Relaxed structures: I4/mcm Mo5Si3(110) on Pm-3m Ni3Si(111)

3 cells of Mo5Si3(110) on 5 of Ni3Si(111), with [001] along [10-1]; the film is strained by +3.6% and +0.0% in the plane and −1.2% along its normal. The learned potential PET-MAD placed the film on the substrate, for up to three pairs of terminations. DFT then relaxed up to 6 Å on each side of the interface, with the rest of the substrate held and the rest of the film rigid, and the same atoms of each slab alone.

The interface (60 Mo, 90 Ni and 66 Si atoms), relaxed in r2SCAN+rVV10:
216
Lattice="4.8902 0 0 -2.4451 21.1752 0 0 0 38.4" pbc="T T F"
Ni 0.002 1.432 7.112
Si 2.444 1.417 7.122
Ni 1.215 3.525 7.111
Ni 3.687 3.525 7.118
Si -0.001 5.652 7.122
Ni 2.447 5.667 7.112
Ni 1.242 7.76 7.118
Ni 3.66 7.761 7.111
Ni 0.002 9.902 7.112
Si 2.444 9.887 7.122
Ni -1.203 11.995 7.118
Ni 1.215 11.996 7.111
Si -0.001 14.122 7.122
Ni 2.447 14.137 7.112
Ni -1.23 16.231 7.111
Ni 1.242 16.23 7.118
Ni 0.002 18.372 7.112
Si 2.444 18.357 7.122
Ni -1.203 20.465 7.118
Ni 1.215 20.466 7.111
Ni 1.216 0.71 9.096
Ni 3.663 0.707 9.091
Si 0.004 2.826 9.058
Ni 2.444 2.828 9.095
Ni 1.218 4.942 9.091
Ni 3.661 4.945 9.096
Ni -0.001 7.063 9.095
Si 2.449 7.061 9.058
Ni 1.216 9.18 9.096
Ni 3.663 9.177 9.091
Si 0.004 11.296 9.058
Ni 2.444 11.298 9.095
Ni -1.229 13.415 9.096
Ni 1.218 13.412 9.091
Ni -0.001 15.533 9.095
Si 2.449 15.532 9.058
Ni -1.227 17.647 9.091
Ni 1.216 17.65 9.096
Si 0.004 19.767 9.058
Ni 2.444 19.768 9.095
Si 0.001 0.002 11.077
Ni 2.443 -0.001 11.068
Ni 1.22 2.121 11.069
Ni 3.668 2.117 11.067
Ni -0.002 4.234 11.068
Si 2.446 4.237 11.077
Ni 1.223 6.352 11.067
Ni 3.665 6.356 11.069
Si 0.001 8.472 11.077
Ni 2.443 8.469 11.068
Ni -1.222 10.587 11.067
Ni 1.22 10.591 11.069
Ni -0.002 12.704 11.068
Si 2.446 12.707 11.077
Ni -1.225 14.826 11.069
Ni 1.223 14.822 11.067
Si 0.001 16.942 11.077
Ni 2.443 16.939 11.068
Ni -1.222 19.057 11.067
Ni 1.22 19.061 11.069
Ni 3.677 3.563 13.042
Ni 2.368 5.618 13.028
Ni 0.054 9.885 12.987
Si 2.458 9.888 13.017
Ni -0.072 18.357 13.043
Si 2.418 18.37 13.018
Ni -1.242 20.562 13.048
Si 2.42 1.416 13.146
Ni 1.22 3.485 13.108
Si -0.025 5.645 13.059
Ni 1.175 7.741 13.082
Ni 3.651 7.718 13.076
Ni -1.163 12.017 13.096
Ni 1.268 11.995 13.063
Si 0.014 14.122 13.053
Ni 2.45 14.113 13.102
Ni -1.229 16.21 13.111
Ni 1.211 16.217 13.055
Ni 1.199 20.468 13.069
Ni -0.067 1.418 13.155
Si 2.318 6.985 14.932
Ni 3.734 9.287 14.862
Ni 1.207 17.663 14.941
Si -0.164 19.796 14.935
Ni 3.576 5.066 15.001
Ni 1.251 9.216 15.025
Ni 2.48 19.755 15.006
Si 0.003 2.764 15.083
Ni 2.592 2.819 15.058
Ni 1.114 4.907 15.122
Si 0.094 11.315 15.096
Ni 2.533 11.327 15.066
Ni 1.214 13.363 15.094
Ni -1.191 13.473 15.13
Ni 0.077 15.52 15.145
Si 2.473 15.507 15.124
Ni -1.272 17.626 15.084
Ni 3.539 0.526 15.197
Ni 1.112 0.763 15.309
Ni -0.064 7.126 15.27
Ni 2.781 8.289 16.65
Ni 0.977 19.221 16.71
Si -0.125 17.081 16.907
Ni -0.445 4.11 16.956
Si 2.336 4.761 17.019
Ni -0.939 10.393 17.006
Si 2.521 12.736 16.96
Ni 2.182 16.91 17.047
Ni 1.429 2.596 17.066
Ni 1.545 10.482 17.083
Ni 3.779 1.83 17.163
Si 0.298 8.433 17.169
Ni 1.346 14.64 17.169
Ni -0.012 12.623 17.285
Ni -1.083 14.914 17.291
Ni -1.486 18.997 17.268
Ni 2.043 0.018 17.565
Si 2.078 20.931 17.672
Ni 4.066 6.455 17.751
Ni 1.598 6.672 17.881
Si 3.083 3.141 18.906
Mo 2.955 8.759 19.005
Si 0.428 10.32 18.983
Si -1.782 17.384 19.03
Mo 0.649 18.727 19.015
Mo 0.661 1.7 19.119
Mo 0.666 4.52 19.059
Mo 2.967 11.545 19.1
Mo 0.609 15.992 19.073
Mo 3.129 0.692 19.941
Mo 2.987 5.622 19.921
Mo 0.459 7.772 19.938
Mo 2.99 14.87 19.916
Mo -1.765 19.869 19.902
Mo 0.593 12.768 20.006
Mo 1.837 3.16 21.312
Mo 4.263 3.177 21.31
Si 0.547 5.56 21.315
Si 2.945 7.859 21.311
Mo -0.682 10.245 21.321
Mo 1.745 10.241 21.314
Si 3.036 12.667 21.289
Si 0.554 14.968 21.309
Mo -0.621 17.335 21.346
Mo 1.838 17.342 21.339
Si 0.633 19.689 21.312
Si 0.633 0.793 21.381
Mo 3.067 0.697 22.62
Mo 3.011 5.677 22.611
Mo 0.542 7.753 22.622
Mo 0.569 12.738 22.583
Mo 3.02 14.849 22.597
Mo -1.828 19.774 22.625
Si 3.048 3.194 23.575
Si 0.559 10.24 23.581
Mo 3.006 11.678 23.631
Si -1.852 17.309 23.594
Mo 0.6 1.775 23.676
Mo 0.588 4.612 23.656
Mo 3.007 8.816 23.664
Mo 0.591 15.874 23.655
Mo 0.6 18.737 23.665
Si -0.64 6.717 24.657
Si 1.806 6.716 24.656
Si -0.639 13.775 24.656
Si 1.805 13.775 24.657
Si -0.64 20.834 24.657
Si 1.806 20.833 24.656
Mo 3.027 1.776 25.649
Mo 3.029 4.6 25.645
Mo 0.582 8.834 25.649
Mo 0.584 11.658 25.645
Mo 3.027 15.893 25.649
Mo -1.861 18.717 25.645
Si 0.582 3.188 25.752
Si 3.027 10.246 25.752
Si 0.582 17.304 25.752
Mo 0.584 0.706 26.681
Mo 0.584 5.669 26.682
Mo 3.029 7.764 26.681
Mo 3.029 12.727 26.682
Mo 0.584 14.822 26.681
Mo 0.584 19.785 26.682
Si 3.023 0.816 28.016
Mo 1.801 3.19 27.999
Mo 4.251 3.187 28
Si 3.031 5.561 28.015
Si 0.578 7.874 28.016
Mo -0.644 10.248 27.999
Mo 1.806 10.245 28
Si 0.586 12.62 28.015
Si 3.023 14.932 28.016
Mo -0.639 17.303 28
Mo 1.801 17.306 27.999
Si -1.859 19.678 28.015
Mo 0.58 0.755 29.372
Mo 0.586 5.623 29.37
Mo 3.025 7.814 29.372
Mo 3.031 12.681 29.37
Mo 0.58 14.872 29.372
Mo 0.586 19.74 29.37
Mo 3.03 1.814 30.343
Si 0.585 3.188 30.35
Mo 3.028 4.573 30.344
Mo 0.585 8.872 30.343
Si 3.03 10.247 30.35
Mo 0.583 11.631 30.344
Mo 3.03 15.931 30.343
Si 0.585 17.305 30.35
Mo -1.862 18.69 30.344
Si -0.644 6.72 31.334
Si 1.803 6.722 31.343
Si -0.642 13.781 31.343
Si 1.801 13.778 31.334
Si -0.644 20.837 31.334
Si 1.803 20.839 31.343

The strained slab of I4/mcm Mo5Si3(110) alone (60 Mo and 36 Si atoms), relaxed in r2SCAN+rVV10:
96
Lattice="4.8902 0 0 -2.4451 21.1752 0 0 0 25.6" pbc="T T F"
Si 3.017 3.193 6.543
Si 0.572 10.248 6.542
Si -1.873 17.312 6.542
Mo 0.572 1.98 6.768
Mo 0.572 4.406 6.768
Mo 3.017 9.034 6.768
Mo 3.017 11.46 6.768
Mo 0.572 16.1 6.768
Mo 0.572 18.525 6.768
Mo 3.017 0.768 7.709
Mo 3.016 5.619 7.709
Mo 0.572 7.826 7.709
Mo 0.571 12.673 7.709
Mo 3.017 14.889 7.71
Mo -1.874 19.736 7.709
Si 0.571 0.818 8.933
Si 0.572 5.569 8.933
Si 3.016 7.876 8.934
Si 3.017 12.628 8.931
Si 0.571 14.934 8.931
Si 0.572 19.686 8.934
Mo 1.803 3.193 8.994
Mo 4.23 3.194 8.994
Mo -0.642 10.251 8.993
Mo 1.785 10.252 8.994
Mo -0.66 17.311 8.994
Mo 1.803 17.31 8.993
Mo 3.017 0.705 10.255
Mo 3.017 5.682 10.254
Mo 0.572 7.763 10.256
Mo 0.572 12.74 10.254
Mo 3.017 14.821 10.255
Mo -1.873 19.799 10.255
Mo 0.572 1.752 11.305
Si 3.017 3.193 11.256
Mo 0.571 4.634 11.305
Mo 3.017 8.81 11.306
Si 0.571 10.251 11.256
Mo 3.016 11.693 11.304
Mo 0.572 15.869 11.304
Si -1.874 17.31 11.256
Mo 0.571 18.751 11.305
Si -0.651 6.722 12.323
Si 1.795 6.722 12.322
Si -0.651 13.78 12.322
Si 1.794 13.78 12.323
Si -0.651 20.839 12.323
Si 1.795 20.839 12.322
Mo 3.016 1.781 13.314
Mo 3.017 4.605 13.311
Mo 0.571 8.84 13.314
Mo 0.572 11.664 13.311
Mo 3.016 15.898 13.314
Mo -1.873 18.722 13.311
Si 0.571 3.193 13.418
Si 3.016 10.251 13.418
Si 0.571 17.31 13.418
Mo 0.572 0.711 14.347
Mo 0.573 5.674 14.347
Mo 3.017 7.77 14.347
Mo 3.018 12.732 14.347
Mo 0.572 14.828 14.347
Mo 0.573 19.791 14.347
Si 3.012 0.821 15.682
Mo 1.79 3.195 15.665
Mo 4.239 3.192 15.665
Si 3.02 5.567 15.68
Si 0.567 7.879 15.682
Mo -0.655 10.254 15.665
Mo 1.794 10.251 15.665
Si 0.575 12.625 15.68
Si 3.012 14.938 15.682
Mo -0.651 17.309 15.665
Mo 1.79 17.312 15.665
Si -1.87 19.684 15.68
Mo 0.569 0.761 17.038
Mo 0.575 5.628 17.036
Mo 3.014 7.819 17.038
Mo 3.02 12.687 17.036
Mo 0.569 14.877 17.038
Mo 0.575 19.745 17.036
Mo 3.019 1.819 18.009
Si 0.574 3.194 18.015
Mo 3.017 4.578 18.01
Mo 0.574 8.878 18.009
Si 3.019 10.252 18.015
Mo 0.572 11.637 18.01
Mo 3.019 15.936 18.009
Si 0.574 17.311 18.015
Mo -1.873 18.695 18.01
Si -0.655 6.726 19
Si 1.792 6.728 19.008
Si -0.653 13.786 19.008
Si 1.79 13.784 19
Si -0.655 20.842 19
Si 1.792 20.844 19.008

The interface (60 Mo, 90 Ni and 66 Si atoms), relaxed in r2SCAN+rVV10:
216
Lattice="4.8902 0 0 -2.4451 21.1752 0 0 0 38.4" pbc="T T F"
Ni 0.002 1.432 6.988
Si 2.444 1.417 6.997
Ni 1.215 3.525 6.987
Ni 3.687 3.525 6.993
Si -0.001 5.652 6.997
Ni 2.447 5.667 6.988
Ni 1.242 7.76 6.993
Ni 3.66 7.761 6.987
Ni 0.002 9.902 6.988
Si 2.444 9.887 6.997
Ni -1.203 11.995 6.993
Ni 1.215 11.996 6.987
Si -0.001 14.122 6.997
Ni 2.447 14.137 6.988
Ni -1.23 16.231 6.987
Ni 1.242 16.23 6.993
Ni 0.002 18.372 6.988
Si 2.444 18.357 6.997
Ni -1.203 20.465 6.993
Ni 1.215 20.466 6.987
Si 0.004 2.826 8.933
Si 2.449 7.061 8.933
Si 0.004 11.296 8.933
Si 2.449 15.532 8.933
Si 0.004 19.767 8.933
Ni 1.216 0.71 8.972
Ni 3.663 0.707 8.967
Ni 2.444 2.828 8.97
Ni 1.218 4.942 8.967
Ni 3.661 4.945 8.972
Ni -0.001 7.063 8.97
Ni 1.216 9.18 8.972
Ni 3.663 9.177 8.967
Ni 2.444 11.298 8.97
Ni -1.229 13.415 8.972
Ni 1.218 13.412 8.967
Ni -0.001 15.533 8.97
Ni -1.227 17.647 8.967
Ni 1.216 17.65 8.972
Ni 2.444 19.768 8.97
Ni 2.443 -0.001 10.943
Ni 1.22 2.121 10.945
Ni 3.668 2.117 10.943
Ni -0.002 4.234 10.943
Ni 1.223 6.352 10.943
Ni 3.665 6.356 10.945
Ni 2.443 8.469 10.943
Ni -1.222 10.587 10.943
Ni 1.22 10.591 10.945
Ni -0.002 12.704 10.943
Ni -1.225 14.826 10.945
Ni 1.223 14.822 10.943
Ni 2.443 16.939 10.943
Ni -1.222 19.057 10.943
Ni 1.22 19.061 10.945
Si 0.001 0.002 10.953
Si 2.446 4.237 10.953
Si 0.001 8.472 10.953
Si 2.446 12.707 10.953
Si 0.001 16.942 10.953
Si 2.466 1.422 12.844
Ni 1.23 3.571 12.922
Ni 3.664 3.56 12.876
Si 0.009 5.641 12.882
Ni 1.184 7.749 12.887
Si 2.482 9.907 12.934
Si -0.056 14.135 12.918
Ni -1.287 16.279 12.947
Ni 0.049 18.369 12.917
Si 2.43 18.359 12.891
Ni -1.309 20.401 12.864
Ni 0.035 1.416 12.963
Ni 2.426 5.677 13.006
Ni 3.619 7.812 13.02
Ni 0.027 9.887 12.982
Ni -1.22 12.01 13.031
Ni 1.239 11.983 12.969
Ni 2.434 14.113 12.972
Ni 1.158 16.202 12.962
Ni 1.131 20.544 13.05
Ni 1.541 0.509 14.774
Ni 2.529 2.763 14.825
Si -0.017 2.924 14.769
Ni 3.712 4.911 14.937
Ni 0.075 6.928 14.865
Ni 1.463 9.026 14.877
Si -0.058 11.333 14.945
Ni 1.019 13.421 14.902
Si 2.298 15.489 14.91
Ni 1.277 17.647 14.931
Ni -1.156 17.798 14.865
Si 2.57 6.992 15.037
Ni -0.219 15.593 14.967
Ni 2.485 19.768 14.951
Ni 3.909 0.827 15.108
Ni 1.263 4.821 15.122
Ni -0.984 9.231 15.098
Ni 2.391 11.255 15.11
Ni -1.415 13.46 15.125
Si 0.16 19.737 15.098
Ni 1.038 1.964 16.45
Si 2.859 3.876 16.779
Si 0.5 7.973 16.752
Ni 0.716 10.254 16.845
Ni 2.699 16.887 16.752
Si -2.292 21.114 16.768
Si 2.002 12.718 16.896
Ni 0.899 14.869 16.878
Si 0.059 17.065 16.855
Ni 2.731 8.34 17.003
Ni 4.136 6.059 17.094
Ni -0.232 12.614 17.063
Ni 1.437 19.015 17.13
Ni -1.041 19.142 17.08
Ni 1.744 6.081 17.172
Ni 2.648 0.132 17.343
Ni 0.552 4.024 17.601
Ni 3.038 10.829 17.586
Ni -1.603 14.519 17.652
Ni 4.121 2.03 18.091
Si 1.816 2.103 18.436
Si -0.608 9.18 18.45
Si 1.761 16.09 18.53
Si 0.424 19.64 19.083
Mo 3.026 4.364 19.216
Si 0.535 5.728 19.154
Mo 0.705 11.292 19.225
Si 3.199 12.617 19.151
Mo -1.995 20.927 19.198
Mo 3.022 7.044 19.307
Mo 0.667 13.909 19.254
Mo -1.856 18.136 19.302
Mo 3.002 0.864 20.255
Mo 0.482 3.187 20.264
Mo 0.631 8.078 20.328
Mo 3.006 10.221 20.317
Mo 0.498 17.237 20.304
Mo 3.141 15.028 20.357
Si 0.55 0.843 21.53
Si 2.975 3.222 21.535
Mo -0.664 19.649 21.534
Mo 1.76 19.641 21.527
Mo 1.774 5.599 21.558
Mo 4.24 5.596 21.573
Si 3.037 7.956 21.614
Si 0.607 10.299 21.58
Mo -0.619 12.612 21.586
Mo 1.851 12.633 21.572
Si 0.614 14.974 21.582
Si -1.896 17.3 21.62
Mo 3 1.002 22.877
Mo 0.561 3.064 22.874
Mo 0.582 8.052 22.913
Mo 3.029 10.153 22.922
Mo 3.034 15.088 22.92
Mo 0.564 17.19 22.927
Si 0.575 5.555 23.84
Si 3.026 12.618 23.848
Si 0.564 19.687 23.819
Mo 3.021 4.148 23.942
Mo 3.016 6.979 23.941
Mo 0.576 11.206 23.942
Mo 0.571 14.038 23.941
Mo -1.87 18.265 23.942
Mo -1.874 21.096 23.941
Si 1.796 2.034 24.933
Si 4.241 2.034 24.934
Si -0.649 9.092 24.933
Si 1.796 9.092 24.934
Si -0.649 16.151 24.934
Si 1.796 16.15 24.933
Mo 0.572 4.152 25.925
Mo 0.574 6.976 25.921
Mo 3.017 11.21 25.925
Mo 3.019 14.034 25.921
Mo 0.572 18.268 25.925
Mo 0.574 21.092 25.921
Si 3.018 5.563 26.028
Si 0.573 12.622 26.028
Si -1.872 19.68 26.028
Mo 0.573 0.988 26.969
Mo 3.02 3.08 26.968
Mo 3.018 8.046 26.969
Mo 0.575 10.139 26.968
Mo 0.573 15.105 26.969
Mo -1.87 17.197 26.968
Si 3.046 0.88 28.279
Si 0.543 3.188 28.282
Mo 1.802 5.571 28.274
Mo 4.233 5.553 28.274
Si 0.601 7.939 28.279
Si 2.988 10.246 28.282
Mo -0.643 12.629 28.274
Mo 1.788 12.611 28.274
Si 3.046 14.997 28.279
Si 0.543 17.305 28.282
Mo -0.657 19.669 28.274
Mo 1.802 19.688 28.274
Mo 0.682 0.948 29.643
Mo 2.911 3.12 29.649
Mo 3.128 8.007 29.643
Mo 0.466 10.178 29.649
Mo 0.682 15.065 29.643
Mo -1.979 17.237 29.649
Mo 0.546 4.189 30.554
Si 3.027 5.563 30.61
Mo 0.618 6.957 30.555
Mo 2.991 11.248 30.554
Si 0.582 12.621 30.61
Mo 3.064 14.015 30.555
Mo 0.546 18.306 30.554
Si -1.863 19.68 30.61
Mo 0.618 21.074 30.555
Si 4.25 2.04 31.456
Si 1.804 9.098 31.456
Si -0.641 16.157 31.456

The strained slab of I4/mcm Mo5Si3(110) alone (60 Mo and 36 Si atoms), relaxed in r2SCAN+rVV10:
96
Lattice="4.8902 0 0 -2.4451 21.1752 0 0 0 26.88" pbc="T T F"
Si 1.803 2.045 6.925
Si -0.642 9.103 6.925
Si 1.803 16.161 6.925
Si 0.581 5.573 7.703
Si 3.026 12.632 7.703
Si 0.581 19.69 7.703
Mo 2.981 4.163 7.853
Mo 3.07 6.983 7.854
Mo 0.536 11.222 7.853
Mo 0.625 14.041 7.854
Mo -1.909 18.28 7.853
Mo -1.82 21.099 7.854
Mo 3.156 0.988 8.748
Mo 0.45 3.101 8.749
Mo 0.711 8.046 8.748
Mo 2.895 10.159 8.749
Mo -1.734 15.105 8.748
Mo 0.45 17.217 8.749
Si 0.605 0.872 10.104
Si 3.002 3.217 10.104
Mo 1.788 5.544 10.084
Mo -0.628 5.602 10.084
Si 3.05 7.931 10.104
Si 0.557 10.275 10.104
Mo -0.658 12.603 10.084
Mo 1.817 12.661 10.084
Si 0.605 14.989 10.104
Si -1.889 17.334 10.104
Mo -0.628 19.719 10.084
Mo 1.787 19.661 10.084
Mo 3.041 0.988 11.384
Mo 0.565 3.101 11.385
Mo 0.596 8.046 11.384
Mo 3.01 10.16 11.385
Mo 3.041 15.105 11.384
Mo 0.565 17.218 11.385
Mo 3.028 4.157 12.446
Si 0.58 5.573 12.354
Mo 3.023 6.989 12.444
Mo 0.583 11.216 12.446
Si 3.025 12.631 12.354
Mo 0.578 14.047 12.444
Mo -1.862 18.274 12.446
Si 0.58 19.69 12.354
Mo -1.867 21.105 12.444
Si 1.803 2.043 13.437
Si 4.248 2.043 13.438
Si -0.642 9.101 13.437
Si 1.803 9.102 13.438
Si -0.642 16.16 13.438
Si 1.803 16.16 13.437
Mo 0.58 4.161 14.429
Mo 0.581 6.985 14.425
Mo 3.025 11.219 14.429
Mo 3.026 14.043 14.425
Mo 0.579 18.278 14.429
Mo 0.581 21.102 14.425
Si 3.025 5.573 14.532
Si 0.58 12.631 14.532
Si -1.865 19.689 14.532
Mo 0.58 0.997 15.473
Mo 3.027 3.09 15.472
Mo 3.025 8.056 15.473
Mo 0.582 10.148 15.472
Mo 0.58 15.114 15.473
Mo -1.863 17.206 15.472
Si 3.053 0.889 16.783
Si 0.55 3.197 16.786
Mo 1.809 5.58 16.778
Mo 4.24 5.562 16.778
Si 0.608 7.948 16.783
Si 2.996 10.256 16.786
Mo -0.636 12.639 16.778
Mo 1.795 12.62 16.778
Si 3.054 15.006 16.783
Si 0.55 17.314 16.786
Mo -0.65 19.679 16.778
Mo 1.809 19.697 16.778
Mo 0.689 0.958 18.146
Mo 3.135 8.016 18.146
Mo 0.69 15.075 18.146
Mo 2.918 3.129 18.153
Mo 0.473 10.188 18.153
Mo -1.972 17.246 18.153
Mo 0.553 4.199 19.058
Si 3.034 5.572 19.114
Mo 0.625 6.966 19.059
Mo 2.998 11.257 19.058
Si 0.589 12.631 19.114
Mo 3.071 14.025 19.059
Mo 0.553 18.316 19.058
Si -1.856 19.689 19.114
Mo 0.625 21.083 19.059
Si 4.257 2.049 19.959
Si 1.812 9.107 19.959
Si -0.633 16.166 19.959

The interface (60 Mo, 90 Ni and 66 Si atoms), relaxed in r2SCAN+rVV10:
216
Lattice="4.8902 0 0 -2.4451 21.1752 0 0 0 38.4" pbc="T T F"
Ni 0.002 1.432 7.267
Si 2.444 1.417 7.277
Ni 1.215 3.525 7.266
Ni 3.687 3.525 7.273
Si -0.001 5.652 7.277
Ni 2.447 5.667 7.267
Ni 1.242 7.76 7.273
Ni 3.66 7.761 7.266
Ni 0.002 9.902 7.267
Si 2.444 9.887 7.277
Ni -1.203 11.995 7.273
Ni 1.215 11.996 7.266
Si -0.001 14.122 7.277
Ni 2.447 14.137 7.267
Ni -1.23 16.231 7.266
Ni 1.242 16.23 7.273
Ni 0.002 18.372 7.267
Si 2.444 18.357 7.277
Ni -1.203 20.465 7.273
Ni 1.215 20.466 7.266
Ni 3.663 0.707 9.246
Si 0.004 2.826 9.213
Ni 2.444 2.828 9.25
Ni 1.218 4.942 9.246
Ni -0.001 7.063 9.25
Si 2.449 7.061 9.213
Ni 3.663 9.177 9.246
Si 0.004 11.296 9.213
Ni 2.444 11.298 9.25
Ni 1.218 13.412 9.246
Ni -0.001 15.533 9.25
Si 2.449 15.532 9.213
Ni -1.227 17.647 9.246
Si 0.004 19.767 9.213
Ni 2.444 19.768 9.25
Ni 1.216 0.71 9.251
Ni 3.661 4.945 9.251
Ni 1.216 9.18 9.251
Ni -1.229 13.415 9.251
Ni 1.216 17.65 9.251
Si 0.001 0.002 11.232
Ni 2.443 -0.001 11.222
Ni 1.22 2.121 11.224
Ni 3.668 2.117 11.222
Ni -0.002 4.234 11.222
Si 2.446 4.237 11.232
Ni 1.223 6.352 11.222
Ni 3.665 6.356 11.224
Si 0.001 8.472 11.232
Ni 2.443 8.469 11.222
Ni -1.222 10.587 11.222
Ni 1.22 10.591 11.224
Ni -0.002 12.704 11.222
Si 2.446 12.707 11.232
Ni -1.225 14.826 11.224
Ni 1.223 14.822 11.222
Si 0.001 16.942 11.232
Ni 2.443 16.939 11.222
Ni -1.222 19.057 11.222
Ni 1.22 19.061 11.224
Si 2.431 1.398 13.15
Si 0.036 14.155 13.126
Si 2.475 18.349 13.139
Ni 0.023 1.423 13.239
Ni 3.597 3.482 13.2
Ni 1.145 3.617 13.24
Si 0.025 5.689 13.22
Si 2.397 9.888 13.214
Ni -1.294 11.953 13.2
Ni 2.513 14.135 13.201
Ni 1.178 16.195 13.157
Ni -1.241 20.467 13.171
Ni 1.195 20.526 13.186
Ni 2.488 5.656 13.255
Ni 1.225 7.772 13.335
Ni 3.685 7.761 13.279
Ni -0.001 9.877 13.269
Ni 1.143 12.058 13.254
Ni -1.274 16.29 13.332
Ni 0.03 18.354 13.259
Ni 2.26 2.708 15.139
Ni -0.979 13.384 15.109
Ni 1.522 17.444 15.108
Ni 2.39 19.698 15.06
Si 0.016 19.786 15.095
Ni 1.213 0.578 15.238
Si -0.057 2.72 15.176
Ni 3.861 4.801 15.186
Si 2.406 7.114 15.249
Si -0.123 11.223 15.211
Ni 2.304 11.345 15.218
Ni 1.416 13.563 15.19
Ni 0.117 15.501 15.239
Ni 3.619 0.727 15.276
Ni 1.41 5.053 15.323
Ni 3.482 9.195 15.258
Ni -0.055 7.042 15.441
Si 2.685 15.499 15.422
Ni -0.986 17.672 15.424
Ni 1.041 9.239 15.453
Si 2.885 3.682 16.936
Si 2.759 12.956 16.921
Ni 1.123 18.831 16.93
Si 2.384 21.143 17.013
Ni 0.406 12.559 17.118
Si 0.301 16.77 17.097
Ni -1.264 19.413 17.058
Ni 0.481 3.846 17.163
Ni 3.048 5.975 17.2
Si -0.584 8.356 17.271
Ni 3.189 10.636 17.287
Ni 2.098 8.282 17.416
Ni 1.626 1.606 17.516
Ni -0.825 14.773 17.515
Ni 1.587 14.888 17.475
Ni 4.043 1.88 17.695
Ni 2.881 17.064 17.858
Ni 0.563 6.512 18.007
Ni 0.638 10.031 18.152
Ni 0.533 20.797 18.284
Si 1.807 4.796 18.849
Si 4.229 4.777 18.854
Si -0.646 11.802 18.92
Si 1.827 11.797 18.88
Si -0.41 18.733 18.896
Si 2.036 18.998 18.899
Si 2.993 15.265 19.523
Mo 0.622 0.047 19.633
Si 0.668 8.258 19.641
Mo 0.62 16.55 19.637
Si 2.978 1.379 19.691
Mo 3.059 6.992 19.665
Mo 3.075 9.564 19.707
Mo 0.584 2.708 19.774
Mo 0.57 13.865 19.791
Mo 3.029 3.735 20.814
Mo 0.606 5.882 20.808
Mo 3.035 12.895 20.819
Mo -1.808 17.714 20.781
Mo 0.622 10.688 20.851
Mo 0.642 19.954 20.862
Mo -0.629 15.31 22.029
Mo 1.85 15.305 22.032
Si -1.82 20.072 22.042
Mo 1.833 1.254 22.062
Mo 4.263 1.264 22.059
Si 0.598 3.618 22.125
Si 3.052 5.965 22.085
Mo -0.601 8.289 22.068
Mo 1.826 8.29 22.084
Si 3.059 10.624 22.09
Si 0.602 12.965 22.132
Si 0.632 17.658 22.058
Mo 3.047 3.728 23.44
Mo 0.608 5.817 23.44
Mo 0.608 10.762 23.447
Mo 3.053 12.849 23.443
Mo -1.832 17.827 23.412
Mo 0.617 19.923 23.432
Si 3.054 1.23 24.348
Si 0.608 8.288 24.348
Si 3.053 15.347 24.348
Mo 0.606 2.646 24.454
Mo 3.055 6.873 24.456
Mo 3.051 9.705 24.454
Mo 0.61 13.931 24.456
Mo 0.606 16.763 24.454
Mo -1.835 20.99 24.456
Si 1.831 4.759 25.446
Si 4.275 4.759 25.447
Si -0.614 11.817 25.446
Si 1.83 11.818 25.447
Si -0.615 18.876 25.447
Si 1.831 18.876 25.446
Mo 3.055 2.653 26.438
Mo 0.608 6.869 26.44
Mo 0.61 9.711 26.438
Mo 3.053 13.927 26.44
Mo -1.835 16.77 26.438
Mo 0.608 20.985 26.44
Si 0.606 1.231 26.503
Si 3.051 8.29 26.503
Si 0.606 15.348 26.503
Mo 0.61 3.7 27.487
Mo 3.054 5.82 27.487
Mo 3.055 10.759 27.487
Mo 0.609 12.878 27.487
Mo 0.61 17.817 27.487
Mo -1.836 19.937 27.487
Mo 1.823 1.233 28.773
Mo 4.281 1.23 28.773
Si 3.053 3.627 28.807
Si 0.604 5.895 28.809
Mo -0.622 8.291 28.773
Mo 1.836 8.289 28.773
Si 0.608 10.686 28.807
Si 3.049 12.953 28.809
Mo -0.609 15.347 28.773
Mo 1.823 15.35 28.773
Si -1.838 17.744 28.807
Si 0.604 20.012 28.809
Mo 0.61 3.604 30.079
Mo 3.054 5.922 30.081
Mo 3.055 10.662 30.079
Mo 0.609 12.98 30.081
Mo 0.61 17.721 30.079
Mo -1.836 20.039 30.081
Mo 3.053 0.021 30.965
Mo 3.056 2.453 30.964
Mo 0.608 7.08 30.965
Mo 0.611 9.512 30.964
Mo 3.053 14.138 30.965
Mo -1.834 16.57 30.964
Si 0.61 1.232 31.177
Si 3.055 8.29 31.177
Si 0.61 15.349 31.177
